Relaxed point defects in CdGaON (Pca21)

Each is one defect in a periodic cell, named by the atoms that it adds and removes. Nearby atoms may have rearranged, and its site needn't be the most stable one. Unless it was free, the lattice is the bulk crystal's, which may come from another functional.

Cs in place of one Cd atom (Cd15CsGa16N16O16, charge -1), relaxed in r2SCAN:
64
Lattice="-5.8029 -6.9203 5.3472 5.8029 -6.9203 5.3472 -5.8029 6.9203 5.3472" pbc="T T T"
Cd -0.443 -1.036 2.797
N -0.552 -3.992 4.622
N -3.523 -2.886 4.648
N 2.255 -2.747 4.638
N -3.555 4.122 4.644
O -2.609 -5.943 4.711
O -3.156 1.054 4.919
O 2.615 -5.837 4.983
O -0.351 -1.019 5.09
Cd 0.356 -5.865 5.293
Cd -2.569 -1.025 5.326
Ga -5.35 4.144 5.348
Ga -2.296 -4.211 5.36
Ga 3.406 -4.123 5.384
Ga -5.301 -2.732 5.389
Ga 0.533 -2.673 5.429
Cd -5.328 1.021 5.418
Ga -2.428 2.756 5.409
Cs -5.218 -6.045 5.478
N -2.303 -4.142 7.294
N -5.215 -2.865 7.31
N 0.605 -2.833 7.331
N -5.213 4.15 7.281
O -2.611 -7.955 7.612
O 0.265 -5.887 7.573
O -2.704 -1.059 7.59
O 3.164 -7.97 7.667
O -5.516 1.07 7.681
Cd -0.459 -0.981 7.927
Cd 2.46 -5.908 7.989
Cd -6.199 -1.009 8.014
Ga 2.366 -9.675 8.079
Ga -3.451 -9.626 8.068
Cd -0.399 -7.927 8.066
Ga -0.527 -4.211 8.06
Ga -3.442 -2.766 8.051
Cd -3.295 1.003 8.065
Ga -6.324 2.77 8.071
O -5.501 -5.898 8.214
Cd -3.26 -5.92 8.162
Ga -6.353 -4.18 8.157
N -0.756 -10.742 9.884
N -0.608 -4.222 9.973
N -3.521 -2.879 9.962
N -6.482 -3.991 10.05
O -0.564 -1.347 10.102
O -0.192 -7.906 10.341
O -5.971 -1.027 10.268
O -3.17 -5.9 10.428
Cd -5.43 -5.859 10.647
Cd -2.404 -7.951 10.682
Ga -2.357 -4.192 10.746
Ga -5.258 -2.72 10.748
Cd -8.18 -1.07 10.677
Cd -2.608 -1.014 10.718
N -2.286 -11.036 12.664
N -8.153 -4.098 12.659
N -2.274 -4.07 12.651
N -5.185 -2.79 12.651
O -2.602 -8.012 12.948
O -5.533 -5.827 12.971
Cd -3.289 -5.934 13.271
Ga -3.436 -9.663 13.421
Ga -6.366 -4.133 13.396

Cs in place of one Cd atom (Cd15CsGa16N16O16, charge +1), loosely relaxed in r2SCAN:
64
Lattice="-5.8029 -6.9203 5.3472 5.8029 -6.9203 5.3472 -5.8029 6.9203 5.3472" pbc="T T T"
Cd -0.478 -1.108 2.857
N -0.62 -4.079 4.644
N -3.505 -2.85 4.637
N 2.274 -2.788 4.637
N -3.453 4.084 4.664
O -2.957 -5.969 4.912
O 2.573 -5.845 4.94
O -3.206 1.056 4.997
O -0.33 -1.077 5.108
Cd -2.607 -1.011 5.325
Cd 0.326 -5.874 5.392
Ga -2.403 -4.244 5.396
Ga 3.349 -4.167 5.421
Ga 0.54 -2.785 5.4
Cd -5.437 0.887 5.351
Ga -2.289 2.695 5.405
Ga -5.222 -2.742 5.471
Ga -5.069 3.732 5.507
O -5.676 -4.703 5.661
N -2.282 -4.102 7.318
N 0.64 -2.871 7.333
N -5.186 4.089 7.335
N -5.179 -2.726 7.39
Cd -0.451 -1.015 7.488
O -2.59 -7.998 7.617
O 3.163 -7.985 7.635
O -5.532 1.048 7.619
O 0.286 -5.904 7.664
O -2.623 -1.038 7.658
Cd -3.301 -5.94 7.941
Ga -6.257 -4.269 7.92
Cd -0.384 -7.982 8.024
O -5.489 -6.02 8.032
Cd -3.332 1.014 8.005
Ga -3.389 -9.652 8.081
Ga 2.371 -9.702 8.08
Cd 2.499 -5.904 8.071
Ga -0.524 -4.216 8.066
Ga -3.411 -2.741 8.084
Cd -6.231 -0.992 8.097
Ga -6.342 2.7 8.098
N -6.412 -4.092 9.918
N -0.725 -10.914 9.966
N -0.588 -4.137 9.991
N -3.48 -2.881 9.999
O -0.27 -8.017 10.285
O -3.094 -5.893 10.282
O -5.919 -1.06 10.367
Cd -5.312 -5.901 10.508
Cd -2.467 -7.938 10.722
Ga -5.277 -2.833 10.737
Cd -8.129 -1.062 10.714
Ga -2.351 -4.222 10.77
Cd -3.035 -0.97 10.78
N -2.291 -11.052 12.66
N -8.074 -4.116 12.674
N -2.278 -4.116 12.671
N -5.179 -2.874 12.655
O -5.499 -5.909 12.915
O -2.627 -7.996 13.001
Ga -3.396 -9.68 13.428
Cd -3.3 -5.927 13.399
Ga -6.295 -4.257 13.393
Cs -5.636 -7.076 15.816

Cs in place of one Cd atom (Cd15CsGa16N16O16, charge +3), loosely relaxed in r2SCAN:
64
Lattice="-5.8029 -6.9203 5.3472 5.8029 -6.9203 5.3472 -5.8029 6.9203 5.3472" pbc="T T T"
Cd -0.687 -1.468 2.817
N -0.566 -4.017 4.655
N -3.501 -2.857 4.657
N 2.325 -2.82 4.687
N -3.523 4.07 4.711
O -2.872 -5.92 4.887
O -0.283 -1.012 4.915
O -3.167 1.007 5.031
O 2.383 -5.939 5.052
Cd 0.177 -5.938 5.397
Ga -2.322 -4.214 5.395
Ga 0.532 -2.662 5.427
Cd -5.378 1.036 5.385
Ga -2.411 2.693 5.443
Ga -5.303 4.167 5.433
Ga -5.19 -2.573 5.461
Cd -2.456 -1.014 5.463
Ga 2.992 -4.297 5.618
Cs -5.038 -6.166 6.557
N -2.271 -4.098 7.312
N -5.215 -2.852 7.332
N 0.606 -2.705 7.332
N -5.123 4.035 7.343
N 3.381 -4.149 7.438
O -2.554 -8.025 7.635
O -5.444 1.031 7.64
O 3.092 -7.961 7.655
O 0.149 -5.856 7.674
O -8.354 -1.097 7.715
O -2.654 -1.085 7.677
Cd -0.314 -8.008 8.009
Ga -3.374 -9.676 8.11
Ga 2.389 -9.704 8.076
Ga -0.489 -4.056 8.083
Ga -3.409 -2.787 8.103
Cd -6.155 -0.931 8.061
Cd -3.264 0.982 8.111
Ga -6.267 2.655 8.103
Cd 2.345 -5.972 8.158
Ga -6.567 -3.807 8.199
Cd -0.427 -0.914 8.173
Cd -2.48 -5.991 8.322
N -0.339 -10.889 9.707
N -6.419 -4.116 10.023
N -0.603 -4.127 9.992
N -3.475 -2.869 9.992
O -0.999 -11.854 10.229
O -0.259 -7.938 10.286
O -6.05 -1.096 10.289
O -3.093 -5.916 10.414
O -0.358 -1.138 10.358
Cd -5.294 -5.93 10.57
Ga -5.213 -2.727 10.702
Cd -8.246 -1.069 10.685
Cd -2.515 -1.009 10.697
Cd -2.44 -7.992 10.832
Ga -2.335 -4.174 10.81
N -5.117 -2.824 12.593
N -8.053 -4.147 12.711
N -2.23 -4.103 12.709
O -5.439 -5.921 12.817
Ga -6.206 -4.263 13.099
Cd -3.279 -5.942 13.409
Ga -3.5 -9.595 13.518

Cs in place of one Cd atom (Cd15CsGa16N16O16, atomic moments summing to 0.7 μB), loosely relaxed in r2SCAN:
64
Lattice="-5.8029 -6.9203 5.3472 5.8029 -6.9203 5.3472 -5.8029 6.9203 5.3472" pbc="T T T"
Cd -0.426 -1.034 2.763
N -0.548 -4.015 4.617
N -3.514 -2.872 4.64
N 2.281 -2.751 4.625
N -3.544 4.112 4.644
O -2.723 -5.923 4.757
O -3.161 1.048 4.942
O 2.656 -5.847 4.957
O -0.315 -1.027 5.061
Cd 0.387 -5.874 5.283
Cd -2.521 -1.021 5.317
Cs -5.332 -5.958 5.426
Ga -2.296 -4.207 5.367
Ga 3.334 -4.135 5.419
Ga 0.536 -2.687 5.42
Ga -5.244 -2.648 5.412
Cd -5.345 1.002 5.406
Ga -2.421 2.752 5.403
Ga -5.335 4.127 5.35
N -2.294 -4.126 7.294
N -5.214 -2.852 7.309
N 0.618 -2.835 7.32
N -5.21 4.134 7.28
O -2.618 -7.954 7.613
O 0.291 -5.868 7.557
O -2.685 -1.059 7.58
O 3.175 -7.963 7.665
O -5.519 1.057 7.669
Cd -0.45 -1 7.934
Ga -3.456 -9.62 8.05
Cd -0.407 -7.884 8.005
Cd 2.472 -5.911 8.016
Cd -6.214 -1.007 8.031
Cd -3.303 0.993 8.033
Ga 2.378 -9.664 8.071
Cd -3.269 -5.909 8.116
Ga -0.521 -4.208 8.056
Ga -3.431 -2.757 8.052
Ga -6.325 2.759 8.062
O -5.499 -5.895 8.166
Ga -6.341 -4.179 8.162
N -0.778 -10.686 9.863
N -0.605 -4.224 9.968
N -3.522 -2.862 9.963
N -6.468 -4.004 10.057
O -0.514 -1.334 10.123
O -0.247 -7.926 10.291
O -6.002 -1.022 10.282
O -3.181 -5.878 10.394
Cd -5.418 -5.87 10.629
Cd -2.457 -7.906 10.693
Ga -2.358 -4.188 10.737
Ga -5.259 -2.707 10.741
Cd -8.223 -1.048 10.673
Cd -2.576 -1.029 10.721
N -2.278 -4.071 12.645
N -2.274 -11.036 12.668
N -8.147 -4.094 12.664
N -5.185 -2.771 12.657
O -2.607 -8.002 12.952
O -5.539 -5.828 12.987
Cd -3.283 -5.926 13.287
Ga -6.35 -4.143 13.297
Ga -3.432 -9.657 13.425

Cs in place of one Cd atom (Cd15CsGa16N16O16, charge +2, atomic moments summing to 0.7 μB), loosely relaxed in r2SCAN:
64
Lattice="-5.8029 -6.9203 5.3472 5.8029 -6.9203 5.3472 -5.8029 6.9203 5.3472" pbc="T T T"
Cd -0.455 -1.087 2.87
N -0.593 -4.099 4.642
N 2.268 -2.799 4.632
N -3.393 -2.773 4.663
N -3.474 4.105 4.652
O -2.991 -5.932 4.964
O 2.48 -5.886 4.959
O -3.245 1.062 4.957
O -0.266 -1.059 5.111
O -5.713 -4.35 5.295
Cd -2.497 -0.93 5.346
Cd -5.468 0.835 5.317
Cd 0.262 -5.916 5.429
Ga -2.352 -4.223 5.413
Ga 3.223 -4.22 5.444
Ga 0.538 -2.791 5.401
Ga -2.338 2.692 5.369
Ga -5.074 3.725 5.515
Ga -5.01 -2.603 5.593
N -2.258 -4.104 7.332
N 0.649 -2.891 7.33
N -5.2 4.096 7.337
N -5.133 -2.766 7.457
Cd -0.415 -1.027 7.536
O -2.607 -8.004 7.626
O 3.189 -7.983 7.636
O -5.549 1.028 7.582
O 0.279 -5.931 7.704
O -2.597 -1.042 7.689
O -5.505 -5.974 7.919
Cd -3.294 -5.935 7.945
Cd -0.414 -8.001 8.033
Cd 2.493 -5.916 8.049
Ga -6.275 -4.243 8.018
Cd -3.362 0.998 8.013
Ga -3.404 -9.662 8.074
Ga 2.391 -9.688 8.098
Ga -0.511 -4.229 8.086
Ga -3.353 -2.752 8.137
Cd -6.233 -1.001 8.102
Ga -6.336 2.687 8.095
N -0.948 -11.178 9.767
N -0.586 -4.153 10.007
N -6.415 -4.114 9.964
N -3.47 -2.899 10.035
O -0.283 -8.133 10.306
O -3.063 -5.908 10.271
O -5.958 -1.089 10.358
Cd -5.263 -5.896 10.522
Cs -11.401 -0.041 10.548
Cd -2.494 -7.956 10.745
Ga -5.27 -2.824 10.745
Cd -8.158 -1.051 10.721
Ga -2.339 -4.237 10.8
Cd -2.999 -0.989 10.794
N -8.132 -4.136 12.621
N -2.268 -11.047 12.654
N -2.282 -4.126 12.697
N -5.168 -2.866 12.671
O -5.487 -5.914 12.887
O -2.623 -7.991 13.013
Ga -6.333 -4.264 13.22
Ga -3.397 -9.674 13.426
Cd -3.295 -5.923 13.438
